Relaxed structures from a DFT study of InMe3 adsorbed on Si(111), with one Cl on each top Si atom

They can include metastable forms and reference structures, such as a clean host or a free molecule. Learned potentials proposed many of the starting structures, and made any amorphous part.

A slab (C3Cl9H18InSi54), relaxed in r2SCAN+rVV10 with the first 27 atoms held:
85
Lattice="11.531 0 0 -5.7655 9.9862 0 0 0 32" pbc="T T F"
H 1.921 1.11 5
H 5.765 1.11 5
H 9.609 1.11 5
H 0 4.439 5
H 3.843 4.439 5
H 7.687 4.439 5
H -1.922 7.767 5
H 1.921 7.767 5
H 5.765 7.767 5
Si 1.922 1.11 6.495
Si 5.766 1.11 6.495
Si 9.609 1.11 6.495
Si 0 4.438 6.495
Si 3.844 4.438 6.495
Si 7.687 4.438 6.495
Si -1.922 7.767 6.495
Si 1.922 7.767 6.495
Si 5.766 7.767 6.495
Si 0 0 7.28
Si 3.844 0 7.28
Si 7.687 0 7.28
Si -1.922 3.329 7.28
Si 1.922 3.329 7.28
Si 5.766 3.329 7.28
Si -3.844 6.657 7.28
Si 0 6.657 7.28
Si 3.844 6.657 7.28
Si 3.844 0 9.629
Si -1.921 3.327 9.628
Si 1.923 3.328 9.629
Si 5.766 3.328 9.629
Si -3.844 6.657 9.628
Si 0.001 6.657 9.628
Si 3.844 6.657 9.628
Si -5.766 9.985 9.628
Si 1.923 9.985 9.629
Si 0.001 2.218 10.415
Si 3.845 2.218 10.418
Si 7.688 2.218 10.415
Si -1.921 5.547 10.41
Si 1.923 5.547 10.415
Si 5.766 5.547 10.415
Si -3.843 8.876 10.415
Si 0.001 8.876 10.415
Si 3.845 8.875 10.418
Si 0 2.215 12.77
Si 3.845 2.218 12.774
Si 7.689 2.215 12.77
Si -1.921 5.547 12.764
Si 1.925 5.548 12.77
Si 5.765 5.548 12.77
Si -3.845 8.876 12.77
Si 0.003 8.876 12.771
Si 3.845 8.875 12.774
Si 1.923 1.108 13.544
Si 5.767 1.108 13.544
Si 9.611 1.107 13.545
Si 0.001 4.436 13.531
Si 3.845 4.437 13.544
Si 7.689 4.437 13.531
Si -1.921 7.765 13.532
Si 1.923 7.765 13.546
Si 5.767 7.765 13.546
Cl 1.92 1.105 15.606
Cl 5.772 1.106 15.606
Cl 9.612 1.119 15.604
Cl -0.003 4.438 15.598
Cl 3.846 4.441 15.606
Cl 7.695 4.439 15.598
Cl -1.921 7.757 15.598
Cl 1.914 7.758 15.605
Cl 5.779 7.757 15.605
H -1.026 2.917 18.099
H 8.729 2.919 18.094
H 0.777 6.037 18.111
H 6.925 6.033 18.12
H -3.718 7.57 18.096
H -0.113 7.573 18.098
In -1.914 5.509 18.473
C -1.915 3.338 18.569
C -3.793 6.596 18.579
C -0.034 6.596 18.576
H 9.613 3.034 19.619
H 0.221 6.754 19.627
H 7.486 6.758 19.631

A slab (C3Cl9H18InSi54), relaxed in r2SCAN+rVV10 with the first 27 atoms held:
85
Lattice="11.531 0 0 -5.7655 9.9862 0 0 0 32" pbc="T T F"
H 1.921 1.11 5
H 5.765 1.11 5
H 9.609 1.11 5
H 0 4.439 5
H 3.843 4.439 5
H 7.687 4.439 5
H -1.922 7.767 5
H 1.921 7.767 5
H 5.765 7.767 5
Si 1.922 1.11 6.495
Si 5.766 1.11 6.495
Si 9.609 1.11 6.495
Si 0 4.438 6.495
Si 3.844 4.438 6.495
Si 7.687 4.438 6.495
Si -1.922 7.767 6.495
Si 1.922 7.767 6.495
Si 5.766 7.767 6.495
Si 0 0 7.28
Si 3.844 0 7.28
Si 7.687 0 7.28
Si -1.922 3.329 7.28
Si 1.922 3.329 7.28
Si 5.766 3.329 7.28
Si -3.844 6.657 7.28
Si 0 6.657 7.28
Si 3.844 6.657 7.28
Si 0.001 0 9.629
Si 3.844 0 9.629
Si 7.687 0 9.628
Si -1.921 3.329 9.629
Si 1.923 3.328 9.628
Si 5.766 3.328 9.629
Si -3.843 6.658 9.628
Si 0 6.658 9.628
Si 3.844 6.657 9.628
Si 0.001 2.219 10.415
Si 3.845 2.218 10.417
Si 7.688 2.218 10.415
Si -1.921 5.548 10.415
Si 1.923 5.547 10.413
Si 5.767 5.548 10.413
Si -3.843 8.876 10.417
Si 0.001 8.876 10.417
Si 3.844 8.876 10.413
Si 0.001 2.219 12.769
Si 3.845 2.217 12.773
Si 7.688 2.218 12.77
Si -1.921 5.548 12.769
Si 1.92 5.546 12.767
Si 5.769 5.546 12.767
Si -3.841 8.877 12.773
Si -0.001 8.877 12.773
Si 3.845 8.879 12.767
Si 1.922 1.11 13.546
Si 5.769 1.11 13.546
Si 9.611 1.111 13.541
Si -0.001 4.437 13.54
Si 3.846 4.439 13.532
Si 7.691 4.436 13.541
Si -1.92 7.765 13.546
Si 1.925 7.765 13.532
Si 5.766 7.766 13.533
Cl 1.921 1.112 15.607
Cl 5.771 1.111 15.607
Cl 9.617 1.108 15.6
Cl 0 4.441 15.6
Cl 3.851 4.443 15.599
Cl 7.687 4.433 15.6
Cl -1.92 7.762 15.607
Cl 1.927 7.758 15.599
Cl 5.76 7.768 15.599
H 3.208 9.28 17.95
H 1.888 4.776 17.951
H 6.448 5.893 17.952
H 5.494 4.428 18.259
H 1.1 6.338 18.259
H 4.951 9.183 18.27
In 3.847 6.648 18.478
C 5.665 5.457 18.573
C 1.905 5.672 18.572
C 3.971 8.818 18.576
H 1.717 5.366 19.605
H 6.023 5.448 19.605
H 3.792 9.132 19.608

A slab (C3Cl9H18InSi54), relaxed in r2SCAN+rVV10 with the first 27 atoms held:
85
Lattice="11.531 0 0 -5.7655 9.9862 0 0 0 32" pbc="T T F"
H 1.921 1.11 5
H 5.765 1.11 5
H 9.609 1.11 5
H 0 4.439 5
H 3.843 4.439 5
H 7.687 4.439 5
H -1.922 7.767 5
H 1.921 7.767 5
H 5.765 7.767 5
Si 1.922 1.11 6.495
Si 5.766 1.11 6.495
Si 9.609 1.11 6.495
Si 0 4.438 6.495
Si 3.844 4.438 6.495
Si 7.687 4.438 6.495
Si -1.922 7.767 6.495
Si 1.922 7.767 6.495
Si 5.766 7.767 6.495
Si 0 0 7.28
Si 3.844 0 7.28
Si 7.687 0 7.28
Si -1.922 3.329 7.28
Si 1.922 3.329 7.28
Si 5.766 3.329 7.28
Si -3.844 6.657 7.28
Si 0 6.657 7.28
Si 3.844 6.657 7.28
Si 0 -0.001 9.629
Si 7.688 -0.001 9.629
Si -1.921 3.329 9.629
Si 1.921 3.329 9.628
Si 5.767 3.329 9.628
Si -3.842 6.657 9.629
Si 0 6.657 9.629
Si 3.844 6.658 9.629
Si -1.921 9.985 9.628
Si 0 2.218 10.415
Si 3.845 2.219 10.41
Si 7.689 2.218 10.415
Si -1.921 5.547 10.418
Si 1.923 5.548 10.415
Si 5.767 5.548 10.415
Si -3.843 8.876 10.415
Si 0.001 8.875 10.415
Si 3.845 8.876 10.418
Si -0.001 2.22 12.77
Si 3.845 2.219 12.764
Si 7.69 2.22 12.771
Si -1.921 5.547 12.774
Si 1.921 5.548 12.771
Si 5.769 5.548 12.77
Si -3.842 8.874 12.771
Si 0 8.873 12.77
Si 3.845 8.876 12.774
Si 1.923 1.109 13.532
Si 5.766 1.109 13.531
Si 9.611 1.109 13.544
Si 0.001 4.438 13.546
Si 3.845 4.437 13.532
Si 7.689 4.437 13.546
Si -1.921 7.766 13.545
Si 1.923 7.766 13.545
Si 5.767 7.766 13.545
Cl 1.93 1.114 15.599
Cl 5.761 1.111 15.599
Cl 9.612 1.112 15.606
Cl 0.014 4.431 15.606
Cl 3.847 4.429 15.599
Cl 7.679 4.43 15.605
Cl -1.919 7.777 15.605
Cl 1.921 7.763 15.606
Cl 5.771 7.762 15.606
H 6.552 2.698 18.121
H 1.171 2.771 18.114
H 5.684 4.247 18.101
H 2.076 4.299 18.117
H -2.831 9.613 18.113
H -1.056 9.594 18.107
In 3.853 2.21 18.481
C 3.828 0.039 18.581
C 1.987 3.319 18.586
C 5.747 3.271 18.582
H 6.003 3.428 19.633
H 1.73 3.469 19.637
H -1.938 9.724 19.632

A slab (C3Cl9H18InSi54), relaxed in r2SCAN+rVV10 with the first 27 atoms held:
85
Lattice="11.531 0 0 -5.7655 9.9862 0 0 0 32" pbc="T T F"
H 1.921 1.11 5
H 5.765 1.11 5
H 9.609 1.11 5
H 0 4.439 5
H 3.843 4.439 5
H 7.687 4.439 5
H -1.922 7.767 5
H 1.921 7.767 5
H 5.765 7.767 5
Si 1.922 1.11 6.495
Si 5.766 1.11 6.495
Si 9.609 1.11 6.495
Si 0 4.438 6.495
Si 3.844 4.438 6.495
Si 7.687 4.438 6.495
Si -1.922 7.767 6.495
Si 1.922 7.767 6.495
Si 5.766 7.767 6.495
Si 0 0 7.28
Si 3.844 0 7.28
Si 7.687 0 7.28
Si -1.922 3.329 7.28
Si 1.922 3.329 7.28
Si 5.766 3.329 7.28
Si -3.844 6.657 7.28
Si 0 6.657 7.28
Si 3.844 6.657 7.28
Si 0 0.003 9.63
Si 3.844 0 9.629
Si 7.688 0 9.628
Si -1.921 3.329 9.628
Si 1.922 3.328 9.627
Si 5.765 3.329 9.628
Si -3.842 6.658 9.63
Si 0.001 6.656 9.627
Si 3.842 6.654 9.629
Si 0.001 2.221 10.418
Si 3.844 2.218 10.414
Si 7.688 2.22 10.413
Si -1.92 5.547 10.415
Si 1.921 5.545 10.417
Si 5.768 5.548 10.415
Si -3.844 8.878 10.416
Si 0.001 8.875 10.414
Si 3.845 8.874 10.412
Si 0.002 2.24 12.772
Si 3.844 2.22 12.769
Si 7.687 2.218 12.768
Si -1.899 5.535 12.768
Si 1.908 5.533 12.77
Si 5.767 5.547 12.772
Si -3.845 8.88 12.772
Si 0.003 8.876 12.769
Si 3.845 8.872 12.767
Si 1.917 1.116 13.539
Si 5.765 1.109 13.541
Si 9.616 1.109 13.521
Si 3.843 4.441 13.537
Si 7.698 4.442 13.527
Si -1.922 7.76 13.522
Si 1.924 7.755 13.529
Si 5.768 7.766 13.541
Si 0.004 4.438 13.614
C -0.016 4.449 15.5
Cl 1.908 1.147 15.605
Cl 5.766 1.107 15.604
Cl 9.611 1.11 15.591
Cl 3.819 4.437 15.597
Cl 7.712 4.442 15.602
Cl 1.927 7.736 15.599
Cl -1.917 7.759 15.595
Cl 5.767 7.767 15.604
H -0.889 3.889 15.844
H -0.077 5.487 15.838
H 0.894 3.991 15.894
H 0.091 7.261 17.936
H 9.187 2.942 18.115
H -0.79 2.073 18.244
In -0.297 4.683 18.625
C -1.412 2.858 18.671
Cl 2.036 4.129 18.664
C -0.492 6.81 18.738
H -1.529 7.131 18.663
H 9.892 2.606 19.707
H -0.078 7.135 19.692

A slab (C3Cl9H18InSi54), relaxed in r2SCAN+rVV10 with the first 27 atoms held:
85
Lattice="11.531 0 0 -5.7655 9.9862 0 0 0 32" pbc="T T F"
H 1.921 1.11 5
H 5.765 1.11 5
H 9.609 1.11 5
H 0 4.439 5
H 3.843 4.439 5
H 7.687 4.439 5
H -1.922 7.767 5
H 1.921 7.767 5
H 5.765 7.767 5
Si 1.922 1.11 6.495
Si 5.766 1.11 6.495
Si 9.609 1.11 6.495
Si 0 4.438 6.495
Si 3.844 4.438 6.495
Si 7.687 4.438 6.495
Si -1.922 7.767 6.495
Si 1.922 7.767 6.495
Si 5.766 7.767 6.495
Si 0 0 7.28
Si 3.844 0 7.28
Si 7.687 0 7.28
Si -1.922 3.329 7.28
Si 1.922 3.329 7.28
Si 5.766 3.329 7.28
Si -3.844 6.657 7.28
Si 0 6.657 7.28
Si 3.844 6.657 7.28
Si -1.921 3.329 9.628
Si 1.922 3.329 9.628
Si 5.766 3.333 9.629
Si -3.844 6.658 9.627
Si 0 6.657 9.627
Si 3.845 6.658 9.627
Si -1.925 9.982 9.63
Si 1.926 9.982 9.63
Si 5.766 9.983 9.629
Si 0.001 2.217 10.411
Si 3.846 2.217 10.409
Si 7.687 2.217 10.41
Si -1.921 5.548 10.413
Si 1.923 5.548 10.412
Si 5.767 5.551 10.417
Si -3.846 8.874 10.424
Si 0.001 8.877 10.413
Si 3.848 8.873 10.423
Si 0.001 2.217 12.766
Si 3.84 2.218 12.764
Si 7.694 2.218 12.765
Si -1.92 5.548 12.768
Si 1.921 5.547 12.768
Si 5.766 5.575 12.769
Si -3.871 8.857 12.779
Si 0.001 8.871 12.769
Si 3.873 8.856 12.779
Si 1.922 1.097 13.525
Si 5.767 1.11 13.52
Si 9.613 1.096 13.525
Si 0.001 4.435 13.539
Si 3.853 4.44 13.517
Si 7.681 4.44 13.518
Si -1.929 7.77 13.532
Si 1.932 7.77 13.532
Si 5.767 7.759 13.652
C 5.768 7.755 15.528
Cl 1.929 1.11 15.595
Cl 5.768 1.09 15.602
Cl 9.616 1.109 15.595
Cl 0.002 4.433 15.603
Cl 3.864 4.459 15.587
Cl 7.672 4.458 15.588
Cl -1.927 7.766 15.601
Cl 1.932 7.767 15.601
H 4.888 7.236 15.91
H 6.653 7.244 15.909
H 5.763 8.78 15.904
H 3.082 2.885 17.989
H 8.417 2.873 17.991
H 3.654 1.211 18.2
H 7.83 1.2 18.161
In 5.749 2.94 18.439
Cl 5.761 5.339 18.533
C 3.733 2.232 18.568
C 7.759 2.213 18.553
H 8.066 2.217 19.6
H 3.424 2.264 19.613

A slab (C3Cl9H18InSi54), relaxed in r2SCAN+rVV10 with the first 27 atoms held:
85
Lattice="11.531 0 0 -5.7655 9.9862 0 0 0 32" pbc="T T F"
H 1.921 1.11 5
H 5.765 1.11 5
H 9.609 1.11 5
H 0 4.439 5
H 3.843 4.439 5
H 7.687 4.439 5
H -1.922 7.767 5
H 1.921 7.767 5
H 5.765 7.767 5
Si 1.922 1.11 6.495
Si 5.766 1.11 6.495
Si 9.609 1.11 6.495
Si 0 4.438 6.495
Si 3.844 4.438 6.495
Si 7.687 4.438 6.495
Si -1.922 7.767 6.495
Si 1.922 7.767 6.495
Si 5.766 7.767 6.495
Si 0 0 7.28
Si 3.844 0 7.28
Si 7.687 0 7.28
Si -1.922 3.329 7.28
Si 1.922 3.329 7.28
Si 5.766 3.329 7.28
Si -3.844 6.657 7.28
Si 0 6.657 7.28
Si 3.844 6.657 7.28
Si 0 0.001 9.628
Si 3.844 0.001 9.627
Si 7.687 0.005 9.629
Si -1.923 3.33 9.628
Si 1.922 3.329 9.628
Si 5.768 3.329 9.629
Si -3.842 6.656 9.628
Si -0.002 6.658 9.629
Si 3.847 6.656 9.629
Si 0 2.22 10.414
Si 3.845 2.219 10.412
Si 7.689 2.222 10.421
Si -1.921 5.547 10.419
Si 1.922 5.549 10.41
Si 5.769 5.547 10.418
Si -3.844 8.875 10.412
Si 0.001 8.878 10.413
Si 3.843 8.877 10.41
Si 0 2.22 12.771
Si 3.846 2.218 12.767
Si 7.686 2.242 12.775
Si -1.944 5.533 12.772
Si 1.921 5.549 12.764
Si 5.791 5.526 12.772
Si -3.841 8.877 12.768
Si -0.002 8.882 12.768
Si 3.841 8.878 12.766
Si 1.923 1.11 13.539
Si 5.773 1.115 13.54
Si 9.603 1.112 13.53
Si -0.004 4.444 13.529
Si 3.848 4.443 13.522
Si -1.918 7.757 13.525
Si 1.919 7.767 13.53
Si 5.764 7.754 13.509
Si 7.692 4.433 13.634
C 7.701 4.455 15.508
Cl 1.928 1.108 15.603
Cl 5.773 1.14 15.602
Cl 9.604 1.111 15.599
Cl 0.004 4.448 15.599
Cl 3.864 4.427 15.591
Cl -1.924 7.76 15.595
Cl 1.924 7.765 15.595
Cl 5.764 7.777 15.599
H 8.583 3.938 15.889
H 6.815 3.964 15.914
H 7.729 5.488 15.858
H 3.03 6.192 18.001
H -3.19 6.163 18.126
H -3.737 7.861 18.17
H 3.55 7.874 18.282
In 5.67 6.177 18.531
Cl 5.703 3.778 18.581
C 3.641 6.845 18.622
C -3.84 6.878 18.628
H 3.298 6.772 19.654
H -3.546 6.94 19.677

The free adsorbate (C3H9In), relaxed in r2SCAN+rVV10:
13
C3H9In
In -0.004 0.002 -0.032
C -1.878 -1.092 -0.028
H -2.132 -1.368 0.998
H -1.795 -2.012 -0.607
H -2.694 -0.49 -0.427
C -0.002 2.171 -0.015
H -0.896 2.574 -0.491
H 0.881 2.569 -0.514
H 0.013 2.523 1.019
C 1.876 -1.078 0.007
H 2.209 -1.184 1.042
H 1.771 -2.077 -0.415
H 2.652 -0.539 -0.537
